Relaxed structures from a DFT study of interstitial H near the interface of amorphous Hf0.5Zr0.5O2 on amorphous SiO2

They can include metastable forms and reference structures, such as a clean host or a free molecule. Learned potentials proposed many of the starting structures, and made any amorphous part.

A periodic cell (HHf20O150Si35Zr20, net moment 1 μB), relaxed in HSE06:
226
Lattice="11 0 0 0 11 0 0 0 24.4819" pbc="T T T"
O 7.052 3.712 0.085
Si 8.005 2.396 0.208
Hf 8.028 7.37 0.154
Zr 3.304 10.77 0.267
O 0.764 8.715 0.485
O 1.201 3.293 0.57
O 7.04 1.28 0.949
Hf 4.322 7.602 0.936
O 9.312 2.822 1.105
Zr 10.616 4.667 1.172
O 6.237 8.007 1.228
O 1.599 0.263 1.308
Hf 10.802 10.323 1.298
O 9.044 8.752 1.396
O 8.706 5.881 1.524
Zr 7.287 10.116 1.496
O 3.982 0.893 1.91
O 3.434 9.28 1.922
O 9.07 0.17 1.992
Zr 2.227 2.122 2.099
O 0.648 5.905 2.324
O 4.21 3.375 2.538
O 3.432 6.709 2.51
Hf 5.675 1.958 2.74
O 5.861 10.817 2.95
O 0.222 1.557 3.002
O 7.395 3.018 3.004
O 0.225 9.103 2.966
Hf 9.277 1.918 3.122
O 9.823 4.156 3.244
Hf 7.892 4.987 3.224
Hf 1.668 7.643 3.301
O 7.559 9.145 3.307
O 1.639 3.551 3.447
Zr 9.355 8.278 3.423
Zr 3.727 10.476 3.549
O 5.965 5.502 3.648
Zr 3.98 5.051 3.701
O 2.561 1.035 3.964
O 8.35 6.665 4.345
O 8.223 0.609 4.382
Zr 0.386 5.016 4.378
O 10.944 7.131 4.469
O 2.748 8.785 4.546
O 5.36 1.702 4.673
O 2.205 6.007 4.656
Zr 6.71 10.114 4.875
Hf 1.136 2.021 5.019
O 10.01 2.369 5.215
O 4.715 10.17 5.244
O 9.282 9.083 5.327
O 3.897 3.903 5.382
O 7.637 4.432 5.437
O 6.176 8.184 5.493
O 4.496 6.308 5.639
O 0.305 0.2 5.678
Zr 6.545 6.239 5.707
O 1.277 3.904 5.868
Zr 9.229 0.387 6.114
O 10.177 5.323 6.07
Hf 4.151 8.381 6.202
Zr 9.837 7.329 6.285
Hf 4.468 2.21 6.396
Zr 9.049 3.654 6.6
Hf 2.769 5.172 6.646
O 2.447 1.651 6.653
O 7.33 10.671 6.723
O 8.055 6.763 7.113
O 8.399 1.852 7.21
O 0.486 8.059 7.195
Zr 0.897 10.105 7.202
O 2.834 9.718 7.376
O 3.159 7.03 7.51
O 4.905 0.564 7.584
O 5.935 2.89 7.649
O 9.872 10.333 7.779
O 3.451 3.695 7.99
O 5.108 8.731 7.96
O 0.055 3.03 8.107
O 1.266 5.516 8.087
O 5.824 5.762 8.192
Zr 6.786 0.98 8.283
O 8.833 4.262 8.516
Zr 1.861 2.238 8.566
O 0.976 0.414 8.714
Hf 1.678 7.416 8.866
Hf 7.797 6.024 9.014
Hf 4.045 10.336 9.009
Hf 5.13 4.003 9.31
Zr 10.842 4.627 9.302
O 9.788 6.49 9.351
Hf 4.916 7.363 9.413
O 3.371 1.273 9.578
O 8.441 1.099 9.704
O 3.197 8.5 9.71
O 0.432 8.912 9.686
O 6.089 10.439 9.653
Zr 10.153 10.767 9.771
O 6.943 7.587 9.886
O 3.805 5.785 10.011
O 5.98 2.197 10.12
O 6.922 4.588 10.236
O 1.417 3.55 10.374
O 1.098 6.268 10.566
Hf 7.991 2.866 10.658
O 9.076 9.268 10.729
O 9.848 3.671 10.956
Zr 10.419 7.657 11.006
O 10.89 0.922 11.128
O 4.012 3.635 11.086
Zr 7.069 9.363 11.065
O 3.903 10.579 11.343
O 5.12 8.326 11.365
Hf 4.208 1.662 11.47
Hf 2.608 5.065 11.52
Hf 0.295 2.62 11.96
O 8.981 6.634 12.034
H 5.995 5.672 12.222
Si 4.189 9.3 12.284
O 7.343 10.882 12.25
O 2.388 1.881 12.432
O 7.867 2.412 12.526
O 0.379 7.865 12.684
O 5.443 1.56 12.986
Si 7.001 1.179 13.14
O 1 4.342 13.065
O 3.455 5.894 13.11
O 7.27 8.208 13.096
O 2.941 8.696 13.11
Si 8.405 7.066 13.452
O 5.221 9.735 13.49
O 0.316 1.888 13.83
Si 1.842 1.415 13.921
O 1.96 10.845 14.082
Si 0.072 7.603 14.236
Si 6.159 8.665 14.242
O 7.722 5.889 14.315
O 9.628 4.159 14.382
O 9.474 7.822 14.414
Si 0.225 4.559 14.518
Si 4.308 6.043 14.464
O 5.343 7.311 14.503
Si 2.319 9.349 14.471
O 7.431 0.9 14.671
O 5.054 4.616 14.702
O 0.415 6.136 14.769
O 2.773 2.143 14.999
O 0.998 8.636 15.046
Si 8.397 4.763 15.268
O 7.027 9.377 15.406
O 3.4 9.333 15.671
O 7.205 3.811 15.848
O 3.469 6.298 15.846
O 0.692 3.869 15.901
Si 7.64 10.845 15.852
Si 5.589 3.913 16.065
O 4.921 2.464 16.371
O 9.181 10.907 16.373
Si 3.375 2.004 16.487
O 9.122 5.433 16.542
O 3.091 0.524 17.036
O 0.279 1.442 16.953
O 6.796 0.277 17.151
Si 0.873 2.952 17.211
Si 3.351 9.952 17.16
O 5.063 4.827 17.314
Si 4.203 6.212 17.295
O 2.474 2.929 17.467
O 5.319 7.354 17.547
Si 9.988 0.664 17.564
O 4.747 9.837 17.884
Si 8.922 5.717 18.107
O 2.351 9.085 18.084
O 7.61 6.557 18.342
Si 6.161 10.382 18.312
O 9.136 1.813 18.357
O 3.1 6.495 18.444
O 0.142 3.476 18.566
O 10.181 6.555 18.642
Si 6.435 7.537 18.701
O 7.014 9.049 18.656
O 10.371 10.588 18.713
O 8.703 4.34 18.909
Si 2.592 7.879 19.149
Si 9.682 3.104 19.182
O 5.997 0.284 19.617
O 1.213 7.577 19.859
Si 10.67 7.232 20.012
O 5.891 7.145 20.177
Si 9.906 10.216 20.222
O 3.623 8.371 20.313
O 9.892 8.612 20.357
O 8.433 10.77 20.563
Si 7.028 0.512 20.815
O 9.677 2.863 20.798
O 7.212 2.095 20.95
O 10.457 6.179 21.23
Si 4.711 7.561 21.202
O 10.934 10.916 21.265
Si 8.37 2.859 21.765
O 3.947 6.278 21.822
O 7.822 4.329 22.126
O 6.333 10.958 22.15
O 5.386 8.501 22.358
Si 0.454 0.345 22.723
O 1.026 1.879 22.71
O 1.043 7.521 22.695
O 5.215 4.232 22.794
Si 10.664 6.61 22.78
O 2.614 4.118 22.911
Si 3.893 5.151 22.998
O 1.747 10.29 23.046
Si 6.118 9.725 23.132
O 8.559 2.071 23.185
Si 6.703 4.637 23.265
O 9.428 7.475 23.282
Si 1.977 2.819 23.647
Si 1.603 8.689 23.621
O 6.793 6.169 23.666
O 10.789 5.38 23.835
O 10.458 0.044 23.926
O 7.487 9.337 23.909
O 3.179 8.617 23.996
O 3.087 1.814 24.274
O 3.944 5.931 24.404
O 5.251 10.268 24.406

A periodic cell (HHf20O150Si35Zr20, charge -1), relaxed in HSE06:
226
Lattice="11 0 0 0 11 0 0 0 24.4819" pbc="T T T"
O 7.004 3.726 0.107
Si 7.94 2.395 0.236
Hf 8.031 7.378 0.174
Zr 3.331 10.804 0.232
O 1.23 3.265 0.576
O 0.742 8.796 0.568
O 6.962 1.285 0.945
Hf 4.326 7.635 0.918
O 9.26 2.818 1.109
Zr 10.596 4.62 1.173
O 1.679 0.25 1.293
O 6.247 8.016 1.25
O 8.997 8.754 1.426
Hf 10.806 10.473 1.438
O 8.707 5.852 1.5
Zr 7.233 10.108 1.504
O 3.971 0.921 1.917
O 3.473 9.292 1.927
O 8.955 0.169 2.026
Zr 2.182 2.091 2.133
O 0.637 5.861 2.301
O 3.423 6.724 2.465
O 4.141 3.397 2.551
O 0.117 1.351 2.783
Hf 5.623 1.982 2.773
O 7.361 3.014 3.011
O 0.203 9.135 3.007
O 5.855 10.845 2.96
Hf 9.242 1.905 3.143
O 9.79 4.122 3.236
Hf 7.882 4.99 3.205
Hf 1.654 7.636 3.261
Zr 9.336 8.301 3.435
O 7.537 9.166 3.356
O 1.445 3.411 3.474
Zr 3.718 10.483 3.54
O 5.975 5.536 3.614
Zr 4.007 5.101 3.7
O 2.504 1.02 3.995
O 8.357 6.665 4.316
Zr 0.364 4.99 4.357
O 10.947 7.12 4.434
O 8.22 0.635 4.456
O 2.72 8.767 4.532
O 2.194 5.988 4.58
O 5.275 1.694 4.689
Zr 6.707 10.149 4.901
Hf 1.171 2.033 5.153
O 10.027 2.348 5.208
O 4.722 10.13 5.198
O 3.798 3.863 5.299
O 7.603 4.431 5.413
O 9.346 9.084 5.358
O 6.201 8.189 5.536
O 0.297 0.193 5.598
O 4.503 6.277 5.588
Zr 6.562 6.246 5.73
O 1.243 3.946 5.879
O 10.132 5.293 6.007
Zr 9.248 0.373 6.18
Hf 4.191 8.354 6.185
Zr 9.897 7.303 6.257
Hf 4.385 2.24 6.45
Zr 8.996 3.628 6.571
Hf 2.75 5.158 6.629
O 2.351 1.659 6.8
O 7.379 10.662 6.751
Zr 1.032 9.993 6.969
O 8.104 6.876 7.059
O 2.951 9.723 7.133
O 0.561 8.013 7.191
O 8.512 1.815 7.386
O 4.929 0.574 7.54
O 5.97 2.911 7.532
O 3.167 7.027 7.487
O 10.131 10.325 7.77
O 3.565 3.81 7.899
O 5.888 5.874 8.036
O 5.102 8.841 7.996
O 0.054 2.961 8.109
O 1.228 5.48 8.063
Zr 6.77 0.973 8.335
O 8.838 4.43 8.353
O 1.457 10.927 8.75
Zr 1.568 1.944 8.935
Hf 1.709 7.303 8.924
Hf 3.817 10.415 8.921
Hf 7.849 6.164 8.951
Hf 5.22 4.088 9.11
Zr 10.789 4.598 9.265
O 9.813 6.505 9.373
Hf 4.937 7.463 9.413
O 3.467 1.43 9.541
O 3.172 8.535 9.649
O 8.249 10.946 9.551
O 7.032 7.813 9.727
Zr 10.298 10.441 9.748
O 0.462 8.703 9.79
O 5.739 10.855 9.883
O 6.308 2.441 9.975
O 3.756 5.864 9.956
O 6.803 4.965 10.242
O 0.038 1.201 10.437
O 1.276 3.469 10.483
O 1.103 6.097 10.566
Zr 7.253 9.609 10.77
O 4.177 3.592 10.87
O 9.545 3.868 10.868
O 9.289 9.129 10.98
Zr 10.458 7.459 11.149
O 5.182 8.454 11.249
Hf 4.574 1.573 11.266
Hf 7.585 3.439 11.34
Hf 2.689 4.899 11.389
O 3.717 10.621 11.358
Hf 10.795 2.584 11.94
O 9.056 6.467 12.228
Si 4.207 9.348 12.205
O 7.595 10.68 12.375
O 6.305 1.944 12.479
O 8.809 2.022 12.476
O 3.103 1.931 12.558
O 0.575 7.667 12.72
H 7.076 4.386 12.789
O 3.402 5.76 13.024
Si 7.576 1.098 13.064
O 0.688 4.106 13.11
O 7.302 8.154 13.052
O 3.067 8.591 13.091
O 0.584 1.434 13.322
O 5.253 9.816 13.399
Si 8.441 7.108 13.555
Si 2.136 1.354 13.71
Si 6.161 8.671 14.101
O 2.385 10.817 14.065
O 5.27 7.339 14.329
Si 0.164 7.565 14.258
Si 4.26 6.055 14.359
O 9.584 7.929 14.389
O 9.449 4.14 14.454
Si 2.494 9.286 14.454
Si 0.059 4.508 14.562
O 7.736 6.091 14.598
O 7.579 0.928 14.665
O 5.019 4.653 14.672
O 0.355 6.071 14.83
O 2.537 2.205 15.021
O 1.118 8.634 15
O 6.995 9.372 15.316
Si 8.298 4.805 15.392
O 3.411 6.346 15.736
O 3.499 9.229 15.731
Si 7.589 10.81 15.827
O 0.505 3.764 15.921
O 7.089 3.862 15.938
Si 5.467 3.952 16.057
O 4.784 2.502 16.313
Si 3.243 2.015 16.445
O 9.071 10.817 16.5
O 9.127 5.309 16.679
O 3.057 0.503 16.939
O 6.611 0.262 17.025
O 0.166 1.372 17.015
Si 0.752 2.888 17.238
Si 4.102 6.277 17.206
Si 3.318 9.947 17.165
O 4.9 4.862 17.29
O 2.352 2.88 17.493
O 5.249 7.393 17.461
Si 9.886 0.613 17.655
O 2.247 9.138 18.069
O 4.629 9.87 18.05
Si 8.832 5.683 18.203
O 7.495 6.518 18.299
Si 6.097 10.403 18.275
O 9.025 1.781 18.42
O 3.004 6.574 18.356
O 0.035 3.438 18.593
Si 6.358 7.561 18.624
O 6.973 9.064 18.555
O 10.05 6.57 18.738
O 10.296 10.568 18.819
O 8.61 4.328 19.047
Si 2.504 7.927 19.122
Si 9.59 3.072 19.24
O 6.044 0.342 19.56
O 1.135 7.606 19.841
O 5.811 7.211 20.108
Si 10.611 7.238 20.078
O 3.53 8.383 20.305
Si 9.844 10.204 20.331
O 9.832 8.601 20.475
O 8.37 10.751 20.667
Si 6.974 0.523 20.839
O 9.632 2.811 20.85
O 7.149 2.105 21
Si 4.644 7.58 21.166
O 10.484 6.163 21.282
O 10.864 10.919 21.361
Si 8.323 2.849 21.812
O 3.912 6.271 21.768
O 6.208 10.943 22.125
O 7.812 4.334 22.164
O 5.334 8.485 22.343
O 1 1.906 22.717
Si 0.42 0.379 22.797
O 5.201 4.26 22.781
Si 10.681 6.599 22.829
O 1.034 7.542 22.773
O 2.601 4.133 22.904
Si 3.873 5.174 22.975
Si 6.096 9.695 23.116
O 1.708 10.317 23.08
O 8.494 2.05 23.218
Si 6.679 4.658 23.288
O 9.436 7.453 23.315
Si 1.993 2.819 23.638
O 6.773 6.19 23.683
Si 1.56 8.733 23.698
O 10.807 5.346 23.849
O 7.48 9.317 23.858
O 10.456 0.127 24.034
O 3.151 8.658 24.011
O 3.131 1.796 24.172
O 3.929 5.977 24.363
O 5.27 10.212 24.432

A periodic cell (Hf20O150Si35Zr20), relaxed in r2SCAN:
225
Lattice="11 0 0 0 11 0 0 0 24.4819" pbc="T T T"
O 6.997 3.705 0.097
Hf 8.005 7.359 0.148
Si 7.958 2.388 0.218
Zr 3.252 10.776 0.259
O 0.697 8.701 0.465
O 1.181 3.277 0.565
Hf 4.296 7.613 0.928
O 7.003 1.264 0.955
O 9.277 2.808 1.101
Zr 10.602 4.657 1.183
O 6.22 7.995 1.249
O 1.556 0.27 1.315
Hf 10.764 10.314 1.297
O 9.024 8.735 1.404
O 8.675 5.837 1.463
Zr 7.257 10.108 1.501
O 3.955 0.882 1.904
O 9.053 0.168 2.032
O 3.35 9.247 1.958
Zr 2.212 2.148 2.112
O 0.596 5.962 2.329
O 4.191 3.354 2.513
O 3.421 6.703 2.498
Hf 5.656 1.954 2.76
O 0.22 1.631 3.01
O 7.376 3.003 3.012
O 0.23 9.123 2.97
O 5.848 10.817 2.954
Hf 9.265 1.93 3.141
O 9.796 4.157 3.247
Hf 7.857 4.994 3.171
Hf 1.692 7.674 3.292
O 7.554 9.154 3.336
O 1.652 3.618 3.429
Zr 9.359 8.291 3.456
O 5.942 5.484 3.609
Zr 3.718 10.483 3.559
Zr 3.945 5.036 3.697
O 2.575 1.072 4.018
O 8.347 6.645 4.285
O 8.22 0.645 4.432
Zr 0.347 5.064 4.382
O 10.965 7.184 4.522
O 2.731 8.797 4.594
O 5.317 1.686 4.693
O 2.194 6.036 4.651
Zr 6.73 10.138 4.897
Hf 1.119 2.072 5.033
O 4.735 10.156 5.237
O 9.979 2.388 5.255
O 3.8 3.841 5.354
O 7.592 4.417 5.432
O 9.286 9.102 5.384
O 0.271 0.211 5.488
O 6.207 8.187 5.527
O 4.508 6.259 5.62
Zr 6.564 6.225 5.719
O 1.226 3.934 5.865
O 10.123 5.345 6.069
Zr 9.256 0.42 6.17
Hf 4.215 8.357 6.207
Hf 4.353 2.166 6.414
Zr 9.922 7.374 6.35
Zr 8.989 3.669 6.616
Hf 2.75 5.164 6.64
O 2.283 1.56 6.768
O 7.388 10.667 6.764
Zr 1.126 10.211 6.964
O 8.084 6.895 7.093
O 0.589 8.198 7.204
O 2.98 9.672 7.207
O 8.488 1.846 7.417
O 5.876 2.903 7.537
O 3.235 7.015 7.543
O 4.898 0.546 7.57
O 10.228 10.496 7.792
O 3.438 3.76 7.99
O 1.192 5.588 7.972
O 5.145 8.86 8.024
O 0.09 3.04 8.129
O 5.915 5.836 8.096
Zr 6.775 0.942 8.32
O 8.8 4.451 8.447
O 1.601 0.006 8.826
Hf 1.685 7.415 8.843
Zr 1.672 2.049 8.907
Hf 7.866 6.216 8.997
Hf 3.809 10.431 8.992
Hf 5.191 4.1 9.105
Zr 10.83 4.677 9.249
O 9.864 6.629 9.266
Hf 4.952 7.482 9.42
O 3.562 1.507 9.601
O 8.252 10.913 9.55
O 7.049 7.873 9.747
O 3.176 8.518 9.691
O 0.475 8.808 9.839
Zr 10.314 10.535 9.794
O 6.54 2.49 9.929
O 3.859 5.812 9.944
O 5.739 10.934 9.962
O 0.057 1.301 10.413
O 6.761 5.056 10.404
O 1.338 3.549 10.528
O 1.153 6.162 10.479
Zr 7.263 9.638 10.849
O 4.262 3.585 10.929
O 9.579 3.917 10.864
Zr 10.484 7.522 11.114
O 9.328 9.241 11.131
Hf 7.634 3.491 11.226
Hf 4.633 1.562 11.307
O 5.166 8.463 11.263
O 3.661 10.616 11.328
Hf 2.759 4.96 11.356
O 8.889 6.498 11.943
Hf 10.849 2.644 11.96
Si 4.142 9.342 12.188
O 7.389 10.925 12.355
O 8.865 2.131 12.527
O 3.236 1.863 12.647
O 6.397 2.33 12.557
O 0.552 7.347 12.733
O 3.414 5.797 13.029
O 7.275 8.245 12.976
Si 7.573 1.298 13.12
O 2.99 8.569 13.052
O 0.647 1.386 13.228
O 0.64 4.08 13.246
Si 8.34 7.054 13.34
O 5.168 9.842 13.395
Si 2.166 1.308 13.724
Si 6.134 8.729 14.069
O 2.38 10.778 14.116
O 7.601 5.882 14.193
Si 0.103 7.426 14.264
O 5.295 7.366 14.309
O 9.498 7.732 14.265
Si 4.277 6.08 14.368
Si 2.411 9.228 14.436
O 9.428 4.145 14.619
O 5.032 4.665 14.648
O 7.548 1.036 14.706
Si 0.045 4.465 14.711
O 0.985 8.62 14.902
O 0.347 6.025 15.018
O 2.478 2.171 15.051
Si 8.192 4.895 15.348
O 6.989 9.437 15.256
O 3.392 9.096 15.724
O 3.479 6.364 15.773
Si 7.59 10.855 15.819
O 7.07 3.88 15.929
Si 5.446 3.924 16.032
O 0.473 3.708 16.067
O 4.821 2.442 16.2
Si 3.293 1.955 16.42
O 9.101 10.806 16.414
O 8.761 5.777 16.566
O 3.212 0.434 16.899
O 0.258 1.246 17.036
O 6.644 0.243 17.066
Si 3.341 9.868 17.141
Si 4.211 6.261 17.231
Si 0.832 2.763 17.315
O 4.832 4.753 17.294
O 5.539 7.182 17.418
O 2.438 2.785 17.52
Si 9.931 0.512 17.621
O 4.712 9.644 17.924
O 2.246 9.199 18.127
Si 8.844 5.713 18.172
Si 6.121 10.302 18.259
O 9.081 1.665 18.413
O 3.183 6.701 18.394
O 7.067 9.01 18.539
O 10.19 6.451 18.637
O 0.157 3.258 18.704
O 8.717 4.203 18.701
Si 6.445 7.515 18.725
O 7.636 6.482 18.846
O 10.269 10.41 18.751
Si 9.634 2.987 19.19
Si 2.529 7.983 19.172
O 5.965 0.188 19.578
O 1.162 7.53 19.819
Si 10.635 7.148 20.018
O 5.686 7.307 20.129
Si 9.816 10.103 20.277
O 3.444 8.482 20.431
O 9.825 8.498 20.424
O 8.343 10.66 20.634
Si 6.946 0.441 20.818
O 9.569 2.847 20.809
O 7.129 2.03 20.933
O 10.456 6.087 21.234
Si 4.567 7.627 21.235
O 10.847 10.868 21.276
Si 8.261 2.822 21.765
O 3.853 6.289 21.804
O 7.715 4.298 22.111
O 6.202 10.933 22.151
O 5.304 8.473 22.425
Si 0.381 0.336 22.723
O 0.951 1.872 22.698
O 1.012 7.508 22.672
O 5.138 4.244 22.807
Si 10.647 6.57 22.773
O 2.542 4.122 22.892
Si 3.812 5.165 22.99
O 1.681 10.289 23.039
O 8.475 2.042 23.184
Si 6.06 9.706 23.162
Si 6.631 4.634 23.279
O 9.398 7.429 23.266
Si 1.928 2.806 23.623
Si 1.552 8.683 23.608
O 6.742 6.17 23.672
O 10.794 5.35 23.834
O 10.388 0.048 23.936
O 7.459 9.331 23.89
O 3.127 8.628 23.997
O 3.059 1.796 24.213
O 3.871 5.954 24.395
O 5.221 10.225 24.471
